Relaxed structures from a DFT study of Ge on Ga's site at the threading edge (a-type) dislocation in GaN (P63mc)

They can include metastable forms and reference structures, such as a clean host or a free molecule. Learned potentials proposed many of the starting structures, and made any amorphous part.

The defect in the dipole's cell (Ga339GeN340, charge +1), relaxed in r2SCAN:
680
Lattice="27.1054 0 -0.0001 1.511 27.6512 -0.0001 0 0 10.3674" pbc="T T T"
Ga 7.867 4.752 -0.001
Ga 17.973 9.806 0.003
Ga 21.074 9.77 0.005
Ga 24.166 9.849 0.003
Ga 14.909 9.943 0.001
Ga 27.196 10.043 0.001
Ga 11.894 10.131 -0.001
Ga 19.518 12.539 0.011
Ga 22.581 12.56 0.011
Ga 16.493 12.691 0.004
Ga 25.592 12.762 0.004
Ga 13.499 12.897 0
Ga 1.446 13.056 -0.001
Ga 21.038 15.245 0.005
Ga 18.045 15.419 0.015
Ga 24.028 15.462 0.015
Ga 15.075 15.666 0.004
Ga 26.985 15.768 0.003
Ga 12.079 15.865 0.002
Ga 2.897 15.974 0.001
Ga 9.046 16.016 0.001
Ga 5.97 16.056 0
Ga 19.636 18.108 0.004
Ga 22.427 18.125 0.005
Ga 16.728 18.42 0.013
Ga 25.333 18.48 0.013
Ga 13.7 18.608 0.004
Ga 1.271 18.685 0.004
Ga 10.624 18.748 0.002
Ga 4.377 18.797 0.001
Ga 7.507 18.816 0.001
Ga 18.84 21.121 0.009
Ga 23.219 21.143 0.008
Ga 15.571 21.291 0.002
Ga 26.504 21.337 0.002
Ga 12.338 21.45 0
Ga 2.655 21.49 0
Ga 9.117 21.543 -0.001
Ga 5.892 21.559 -0.001
Ga 21.031 23.702 0.008
Ga 17.523 23.9 0.006
Ga 24.548 23.918 0.006
Ga 14.142 24.079 0
Ga 27.95 24.103 0.001
Ga 19.345 26.494 -0.001
Ga 22.719 26.496 -0.001
Ga 15.94 26.663 0.001
Ga 26.14 26.667 0.001
Ga 2.443 26.843 0
Ga 12.553 26.839 -0.001
N 5.211 7.796 1.949
N 6.78 7.807 1.95
N 17.978 9.819 1.948
N 21.077 9.781 1.948
N 24.169 9.861 1.946
N 14.907 9.957 1.948
N 11.878 10.147 1.944
N 27.21 10.055 1.943
N 3.034 10.377 1.923
N 8.943 10.42 1.922
N 5.988 10.651 1.898
N 19.527 12.565 1.945
N 22.572 12.586 1.944
N 16.504 12.707 1.945
N 25.581 12.776 1.942
N 13.51 12.918 1.945
N 1.434 13.069 1.937
N 10.534 13.138 1.937
N 4.437 13.295 1.928
N 7.526 13.316 1.928
N 21.037 15.3 1.918
N 18.048 15.43 1.945
N 24.022 15.472 1.944
N 15.085 15.687 1.947
N 26.972 15.784 1.943
N 12.089 15.882 1.943
N 2.885 15.992 1.939
N 9.058 16.033 1.939
N 5.969 16.071 1.939
N 19.578 18.103 1.91
N 22.483 18.12 1.91
N 16.697 18.44 1.949
N 25.36 18.497 1.947
N 13.687 18.623 1.946
N 1.282 18.696 1.944
N 4.382 18.802 1.945
N 7.51 18.822 1.945
N 10.624 18.759 1.945
N 18.593 21.15 1.938
N 23.46 21.171 1.937
N 19.521 1.531 1.963
N 16.193 1.587 1.964
N 22.856 1.574 1.964
N 12.819 1.746 1.963
N 26.249 1.725 1.963
N 2.559 1.909 1.966
N 9.422 1.924 1.966
N 5.994 2.086 1.972
N 17.882 4.279 1.959
N 21.164 4.265 1.959
N 24.472 4.335 1.959
N 14.587 4.372 1.96
N 0.729 4.495 1.962
N 11.243 4.535 1.962
N 4.167 4.706 1.97
N 7.818 4.726 1.971
N 19.524 7.011 1.954
N 22.733 7.032 1.954
N 16.323 7.076 1.954
N 25.954 7.145 1.954
N 13.121 7.214 1.955
N 2.092 7.361 1.951
N 9.893 7.414 1.952
N 15.493 21.3 1.952
N 26.578 21.341 1.951
N 12.317 21.448 1.952
N 2.677 21.483 1.952
N 9.114 21.538 1.952
N 5.898 21.551 1.952
N 21.031 23.636 1.984
N 17.515 23.883 1.97
N 24.555 23.897 1.97
N 14.138 24.062 1.961
N 27.954 24.08 1.961
N 4.197 24.223 1.96
N 10.809 24.211 1.96
N 7.507 24.268 1.959
N 19.351 26.46 1.97
N 22.713 26.459 1.97
N 15.942 26.636 1.965
N 26.139 26.635 1.965
N 2.441 26.813 1.963
N 12.555 26.814 1.963
N 5.83 26.967 1.965
N 9.18 26.967 1.965
Ga 19.915 19.935 2.505
Ga 22.142 19.951 2.504
Ga 17.85 0.675 2.59
Ga 21.192 0.674 2.59
Ga 14.471 0.828 2.591
Ga 24.585 0.824 2.591
Ga 0.888 1 2.592
Ga 11.084 1.004 2.592
Ga 4.308 1.171 2.59
Ga 7.68 1.173 2.589
Ga 16.217 3.438 2.59
Ga 19.52 3.381 2.591
Ga 22.831 3.422 2.59
Ga 12.881 3.588 2.591
Ga 26.186 3.564 2.591
Ga 2.483 3.75 2.595
Ga 9.498 3.769 2.595
Ga 5.995 3.966 2.595
Ga 17.907 6.122 2.592
Ga 21.135 6.106 2.592
Ga 14.685 6.216 2.591
Ga 24.374 6.175 2.591
Ga 0.53 6.331 2.59
Ga 11.448 6.377 2.589
Ga 3.82 6.53 2.59
Ga 8.174 6.553 2.591
Ga 19.519 8.846 2.596
Ga 16.4 8.915 2.595
Ga 22.651 8.866 2.596
Ga 25.759 8.979 2.596
Ga 13.322 9.056 2.595
Ga 1.702 9.185 2.595
Ga 10.29 9.246 2.595
Ga 4.611 9.552 2.587
Ga 7.378 9.57 2.587
Ga 17.976 11.646 2.598
Ga 21.057 11.604 2.598
Ga 24.134 11.687 2.597
Ga 14.942 11.797 2.595
Ga 27.155 11.893 2.593
Ga 11.944 11.997 2.591
Ga 3.009 12.197 2.591
Ga 8.972 12.24 2.59
Ga 5.989 12.406 2.589
Ga 19.51 14.375 2.597
Ga 22.577 14.396 2.597
Ga 16.492 14.535 2.596
Ga 25.59 14.602 2.595
Ga 13.521 14.765 2.592
Ga 1.442 14.898 2.592
Ga 10.528 14.969 2.591
Ga 4.448 15.098 2.592
Ga 7.507 15.12 2.592
Ga 21.036 17.088 2.582
Ga 18.054 17.247 2.592
Ga 24.018 17.288 2.592
Ga 15.126 17.532 2.595
Ga 26.941 17.619 2.595
Ga 12.113 17.719 2.592
Ga 2.863 17.814 2.593
Ga 5.953 17.891 2.591
Ga 9.052 17.857 2.591
Ga 16.979 20.267 2.591
Ga 25.085 20.316 2.591
Ga 1.119 20.52 2.588
Ga 13.856 20.455 2.588
Ga 4.308 20.63 2.589
Ga 10.691 20.589 2.588
Ga 7.504 20.651 2.589
Ga 19.159 22.919 2.595
Ga 22.905 22.937 2.594
Ga 15.76 23.123 2.587
Ga 26.319 23.16 2.587
Ga 2.563 23.313 2.588
Ga 12.432 23.281 2.587
Ga 5.865 23.385 2.588
Ga 9.144 23.373 2.588
Ga 21.031 25.548 2.589
Ga 17.599 25.722 2.591
Ga 24.472 25.733 2.591
Ga 14.205 25.898 2.59
Ga 27.886 25.913 2.591
Ga 4.168 26.063 2.59
Ga 7.506 26.112 2.589
Ga 10.836 26.053 2.589
N 17.913 6.128 4.545
N 21.128 6.114 4.545
N 14.711 6.217 4.544
N 24.348 6.182 4.544
N 0.447 6.323 4.54
N 11.534 6.364 4.54
N 3.561 6.489 4.52
N 8.438 6.51 4.52
N 19.516 8.844 4.54
N 16.404 8.908 4.539
N 22.643 8.864 4.539
N 13.342 9.042 4.537
N 25.741 8.97 4.536
N 1.662 9.167 4.53
N 10.333 9.223 4.531
N 4.539 9.538 4.499
N 7.453 9.555 4.5
N 17.97 11.635 4.537
N 21.056 11.596 4.537
N 24.139 11.676 4.536
N 14.939 11.783 4.537
N 27.158 11.881 4.533
N 11.943 11.979 4.535
N 3.004 12.193 4.522
N 8.979 12.235 4.522
N 5.989 12.371 4.51
N 19.504 14.354 4.535
N 22.584 14.375 4.534
N 16.493 14.528 4.535
N 25.591 14.597 4.533
N 13.518 14.748 4.537
N 1.444 14.889 4.531
N 10.523 14.959 4.532
N 4.453 15.083 4.527
N 7.5 15.104 4.527
N 21.038 17.015 4.502
N 18.086 17.248 4.528
N 23.988 17.29 4.528
N 15.151 17.519 4.541
N 26.918 17.611 4.539
N 12.122 17.709 4.539
N 2.854 17.806 4.536
N 9.05 17.848 4.537
N 5.948 17.885 4.536
N 17.134 20.251 4.549
N 24.933 20.304 4.548
N 13.907 20.451 4.548
N 28.176 20.52 4.547
N 4.292 20.634 4.545
N 10.704 20.59 4.545
N 7.502 20.655 4.544
N 5.862 23.4 4.55
N 17.847 0.696 4.558
N 21.195 0.696 4.558
N 14.472 0.85 4.555
N 24.583 0.851 4.555
N 0.886 1.029 4.556
N 11.086 1.028 4.556
N 4.312 1.204 4.561
N 7.676 1.204 4.561
N 19.519 3.396 4.552
N 22.828 3.442 4.551
N 16.218 3.454 4.552
N 12.89 3.603 4.552
N 26.176 3.584 4.552
N 2.469 3.765 4.559
N 9.513 3.779 4.559
N 5.995 4.026 4.572
N 20.245 19.85 4.567
N 21.815 19.861 4.567
N 19.208 22.934 4.568
N 22.859 22.954 4.567
N 15.784 23.129 4.557
N 26.296 23.169 4.556
N 2.553 23.329 4.552
N 12.44 23.293 4.552
N 9.145 23.386 4.55
N 21.032 25.575 4.566
N 17.605 25.738 4.559
N 24.466 25.754 4.559
N 14.209 25.918 4.556
N 27.881 25.939 4.555
N 4.169 26.09 4.555
N 7.505 26.133 4.554
N 10.834 26.077 4.555
Ga 4.885 7.713 5.084
Ga 7.111 7.73 5.085
Ga 16.188 1.613 5.181
Ga 19.52 1.554 5.181
Ga 22.86 1.603 5.182
Ga 12.819 1.769 5.182
Ga 26.248 1.754 5.182
Ga 2.555 1.934 5.182
Ga 9.426 1.946 5.182
Ga 5.995 2.121 5.179
Ga 17.881 4.292 5.18
Ga 21.162 4.279 5.181
Ga 14.592 4.385 5.179
Ga 24.466 4.352 5.179
Ga 0.711 4.508 5.176
Ga 11.263 4.545 5.176
Ga 4.122 4.734 5.183
Ga 7.867 4.752 5.183
Ga 19.522 7.012 5.182
Ga 22.72 7.033 5.181
Ga 16.333 7.075 5.181
Ga 25.911 7.144 5.179
Ga 13.166 7.209 5.178
Ga 1.947 7.35 5.178
Ga 10.042 7.401 5.178
Ga 17.973 9.805 5.186
Ga 21.074 9.769 5.187
Ga 24.166 9.848 5.187
Ga 14.909 9.943 5.184
Ga 27.197 10.043 5.184
Ga 11.894 10.131 5.183
Ga 3.014 10.374 5.178
Ga 8.968 10.416 5.177
Ga 5.99 10.574 5.165
Ga 19.519 12.539 5.188
Ga 22.58 12.561 5.188
Ga 16.493 12.691 5.187
Ga 25.593 12.762 5.186
Ga 13.499 12.897 5.184
Ga 1.447 13.056 5.183
Ga 10.526 13.125 5.182
Ga 4.453 13.266 5.181
Ga 7.514 13.287 5.181
Ga 21.038 15.259 5.176
Ga 18.045 15.42 5.187
Ga 24.027 15.463 5.187
Ga 15.075 15.665 5.187
Ga 26.985 15.768 5.186
Ga 12.078 15.865 5.185
Ga 2.898 15.974 5.185
Ga 9.046 16.016 5.184
Ga 5.97 16.056 5.183
Ga 19.644 18.093 5.173
Ga 22.419 18.11 5.173
Ga 16.727 18.423 5.188
Ga 25.333 18.483 5.188
Ga 13.699 18.609 5.187
Ga 1.273 18.686 5.187
Ga 10.623 18.749 5.186
Ga 4.378 18.797 5.185
Ga 7.507 18.817 5.185
Ga 18.841 21.118 5.186
Ga 23.218 21.14 5.185
Ga 15.571 21.291 5.184
Ga 26.504 21.337 5.184
Ga 12.337 21.45 5.183
Ga 2.656 21.49 5.183
Ga 9.117 21.543 5.183
Ga 5.892 21.559 5.183
Ga 21.031 23.701 5.191
Ga 17.523 23.9 5.188
Ga 24.548 23.918 5.188
Ga 14.142 24.079 5.184
Ga 27.95 24.103 5.184
Ga 4.197 24.244 5.182
Ga 10.807 24.228 5.182
Ga 7.506 24.285 5.182
Ga 19.345 26.494 5.183
Ga 22.719 26.496 5.183
Ga 15.94 26.663 5.184
Ga 26.14 26.667 5.185
Ga 2.443 26.843 5.183
Ga 12.553 26.839 5.183
Ga 5.835 26.994 5.181
Ga 9.175 26.992 5.181
N 19.521 1.53 7.147
N 16.193 1.587 7.148
N 22.856 1.573 7.147
N 12.819 1.745 7.147
N 26.249 1.725 7.147
N 2.559 1.909 7.149
N 9.423 1.924 7.15
N 17.882 4.279 7.142
N 21.164 4.265 7.142
N 24.471 4.335 7.143
N 14.587 4.372 7.144
N 0.729 4.495 7.146
N 11.243 4.535 7.146
N 19.524 7.012 7.138
N 22.733 7.033 7.138
N 16.324 7.077 7.138
N 25.953 7.146 7.138
N 13.121 7.214 7.138
N 2.092 7.361 7.135
N 9.893 7.414 7.135
N 5.211 7.796 7.133
N 6.78 7.807 7.133
N 17.98 9.822 7.132
N 21.077 9.784 7.132
N 24.167 9.864 7.13
N 14.907 9.957 7.131
N 11.879 10.147 7.128
N 27.209 10.055 7.127
N 3.034 10.377 7.106
N 8.943 10.42 7.106
N 5.987 10.651 7.082
N 19.534 12.575 7.126
N 22.565 12.596 7.125
N 16.506 12.707 7.128
N 25.579 12.776 7.126
N 13.512 12.919 7.129
N 1.433 13.07 7.121
N 10.534 13.138 7.121
N 4.436 13.295 7.112
N 7.526 13.316 7.112
N 21.037 15.349 7.134
N 18.048 15.426 7.122
N 24.022 15.469 7.121
N 15.088 15.689 7.131
N 26.97 15.786 7.127
N 12.09 15.883 7.127
N 2.884 15.992 7.123
N 9.059 16.033 7.123
N 5.969 16.071 7.122
N 19.609 18.054 7.127
N 22.452 18.07 7.126
N 16.714 18.44 7.128
N 25.343 18.496 7.127
N 13.692 18.623 7.13
N 1.277 18.696 7.128
N 4.38 18.802 7.129
N 7.51 18.822 7.129
N 10.626 18.758 7.129
N 18.593 21.14 7.119
N 23.46 21.16 7.118
N 15.494 21.298 7.135
N 26.576 21.339 7.134
N 12.317 21.448 7.136
N 2.676 21.483 7.136
N 9.114 21.538 7.136
N 5.898 21.551 7.136
N 14.138 24.061 7.145
N 27.953 24.079 7.145
N 4.197 24.222 7.143
N 10.809 24.21 7.144
N 7.507 24.268 7.143
N 15.942 26.634 7.149
N 26.138 26.633 7.149
N 2.441 26.812 7.147
N 12.556 26.814 7.147
N 5.83 26.967 7.149
N 9.18 26.967 7.149
N 5.994 2.086 7.156
N 4.167 4.706 7.154
N 7.818 4.726 7.155
N 21.031 23.632 7.167
N 17.516 23.879 7.153
N 24.554 23.893 7.153
N 19.351 26.458 7.154
N 22.713 26.458 7.154
Ga 19.916 19.944 7.694
Ga 22.14 19.96 7.693
Ga 17.85 0.674 7.774
Ga 21.192 0.673 7.774
Ga 14.472 0.827 7.775
Ga 24.585 0.823 7.775
Ga 0.888 1 7.776
Ga 11.085 1.004 7.776
Ga 4.308 1.171 7.773
Ga 7.68 1.173 7.773
Ga 16.217 3.438 7.774
Ga 19.52 3.381 7.774
Ga 22.831 3.422 7.774
Ga 12.881 3.588 7.774
Ga 26.185 3.564 7.775
Ga 2.483 3.75 7.779
Ga 9.498 3.769 7.778
Ga 5.995 3.966 7.779
Ga 17.908 6.122 7.776
Ga 21.135 6.106 7.776
Ga 14.685 6.217 7.774
Ga 24.374 6.175 7.775
Ga 0.529 6.331 7.773
Ga 11.448 6.377 7.773
Ga 3.819 6.53 7.774
Ga 8.174 6.553 7.775
Ga 19.519 8.847 7.78
Ga 16.401 8.917 7.779
Ga 22.65 8.867 7.78
Ga 25.757 8.98 7.779
Ga 13.322 9.057 7.778
Ga 1.702 9.185 7.779
Ga 10.291 9.246 7.778
Ga 4.611 9.553 7.771
Ga 7.378 9.57 7.77
Ga 17.979 11.649 7.781
Ga 21.057 11.604 7.785
Ga 24.131 11.69 7.78
Ga 14.942 11.797 7.779
Ga 27.155 11.893 7.777
Ga 11.945 11.998 7.775
Ga 3.009 12.197 7.774
Ga 8.973 12.241 7.773
Ga 5.988 12.407 7.773
Ga 19.494 14.371 7.791
Ga 22.593 14.391 7.79
Ga 16.489 14.533 7.78
Ga 25.593 14.6 7.779
Ga 13.521 14.766 7.776
Ga 1.441 14.899 7.776
Ga 10.528 14.97 7.775
Ga 4.448 15.099 7.776
Ga 7.507 15.12 7.776
Ge 21.036 17.09 7.764
Ga 18.035 17.23 7.789
Ga 24.036 17.271 7.788
Ga 15.13 17.534 7.777
Ga 26.937 17.621 7.777
Ga 12.116 17.72 7.775
Ga 2.86 17.814 7.776
Ga 5.952 17.891 7.775
Ga 9.053 17.857 7.775
Ga 16.977 20.267 7.78
Ga 25.087 20.316 7.78
Ga 1.119 20.521 7.773
Ga 13.856 20.456 7.772
Ga 4.308 20.63 7.773
Ga 10.691 20.589 7.772
Ga 7.504 20.651 7.773
Ga 19.158 22.918 7.779
Ga 22.906 22.936 7.778
Ga 15.76 23.122 7.771
Ga 26.319 23.159 7.771
Ga 2.563 23.313 7.772
Ga 12.432 23.281 7.771
Ga 5.865 23.385 7.772
Ga 9.144 23.373 7.772
Ga 21.031 25.547 7.773
Ga 17.599 25.72 7.774
Ga 24.472 25.731 7.775
Ga 14.205 25.898 7.774
Ga 27.886 25.913 7.774
Ga 4.168 26.063 7.773
Ga 7.506 26.112 7.773
Ga 10.836 26.053 7.773
N 21.038 17.019 9.622
N 17.847 0.696 9.741
N 21.195 0.696 9.741
N 14.472 0.85 9.739
N 24.583 0.851 9.738
N 0.885 1.028 9.74
N 11.086 1.028 9.74
N 4.312 1.204 9.744
N 7.676 1.204 9.744
N 19.519 3.396 9.735
N 22.828 3.442 9.735
N 16.218 3.454 9.735
N 12.89 3.603 9.735
N 26.176 3.584 9.735
N 2.469 3.765 9.742
N 9.513 3.779 9.743
N 17.913 6.128 9.729
N 21.128 6.114 9.729
N 14.711 6.217 9.727
N 24.348 6.182 9.727
N 0.447 6.323 9.723
N 11.534 6.364 9.724
N 3.561 6.489 9.703
N 8.438 6.51 9.704
N 19.517 8.845 9.724
N 16.404 8.908 9.722
N 22.643 8.864 9.723
N 13.342 9.042 9.72
N 25.74 8.97 9.719
N 1.662 9.167 9.714
N 10.333 9.223 9.715
N 4.539 9.538 9.683
N 7.453 9.555 9.683
N 17.971 11.636 9.72
N 21.056 11.598 9.722
N 24.138 11.677 9.718
N 14.939 11.784 9.72
N 27.157 11.881 9.717
N 11.943 11.979 9.719
N 3.003 12.193 9.705
N 8.979 12.235 9.706
N 5.989 12.371 9.693
N 19.5 14.355 9.714
N 22.588 14.376 9.714
N 16.495 14.528 9.719
N 25.589 14.597 9.717
N 13.518 14.748 9.721
N 1.444 14.889 9.715
N 10.524 14.959 9.716
N 4.453 15.083 9.71
N 7.5 15.104 9.71
N 18.088 17.243 9.711
N 23.986 17.286 9.711
N 15.153 17.519 9.722
N 26.916 17.611 9.72
N 12.123 17.709 9.722
N 2.853 17.806 9.72
N 9.05 17.848 9.72
N 5.948 17.885 9.719
N 20.245 19.856 9.733
N 21.815 19.867 9.732
N 17.136 20.248 9.735
N 24.932 20.301 9.734
N 13.907 20.451 9.732
N 28.175 20.52 9.731
N 4.292 20.634 9.728
N 10.704 20.59 9.729
N 7.502 20.655 9.728
N 19.208 22.934 9.75
N 22.859 22.954 9.749
N 15.784 23.128 9.741
N 26.296 23.169 9.74
N 2.553 23.329 9.736
N 12.44 23.292 9.736
N 5.862 23.4 9.734
N 9.145 23.386 9.734
N 21.032 25.575 9.75
N 17.605 25.738 9.742
N 24.466 25.754 9.742
N 14.209 25.918 9.739
N 27.881 25.938 9.739
N 4.169 26.09 9.739
N 7.505 26.133 9.738
N 10.834 26.076 9.739
N 5.995 4.026 9.755
Ga 4.885 7.713 10.267
Ga 7.111 7.73 10.268
Ga 5.99 10.574 10.349
Ga 16.188 1.613 10.365
Ga 19.52 1.554 10.365
Ga 22.86 1.603 10.365
Ga 12.819 1.769 10.365
Ga 26.248 1.754 10.366
Ga 2.555 1.934 10.365
Ga 9.426 1.946 10.365
Ga 5.995 2.121 10.363
Ga 17.881 4.292 10.364
Ga 21.162 4.28 10.364
Ga 14.592 4.385 10.362
Ga 24.466 4.352 10.363
Ga 0.711 4.508 10.36
Ga 11.262 4.545 10.359
Ga 4.122 4.734 10.366
Ga 19.522 7.012 10.366
Ga 22.72 7.034 10.365
Ga 16.333 7.075 10.364
Ga 25.911 7.144 10.362
Ga 13.166 7.209 10.361
Ga 1.946 7.35 10.362
Ga 10.042 7.401 10.361
Ga 3.014 10.374 10.361
Ga 8.968 10.416 10.361
Ga 10.526 13.125 10.366
Ga 4.453 13.266 10.364
Ga 7.514 13.287 10.364
Ga 4.197 24.244 10.366
Ga 10.807 24.228 10.366
Ga 7.506 24.285 10.366
Ga 5.835 26.994 10.365
Ga 9.175 26.992 10.365
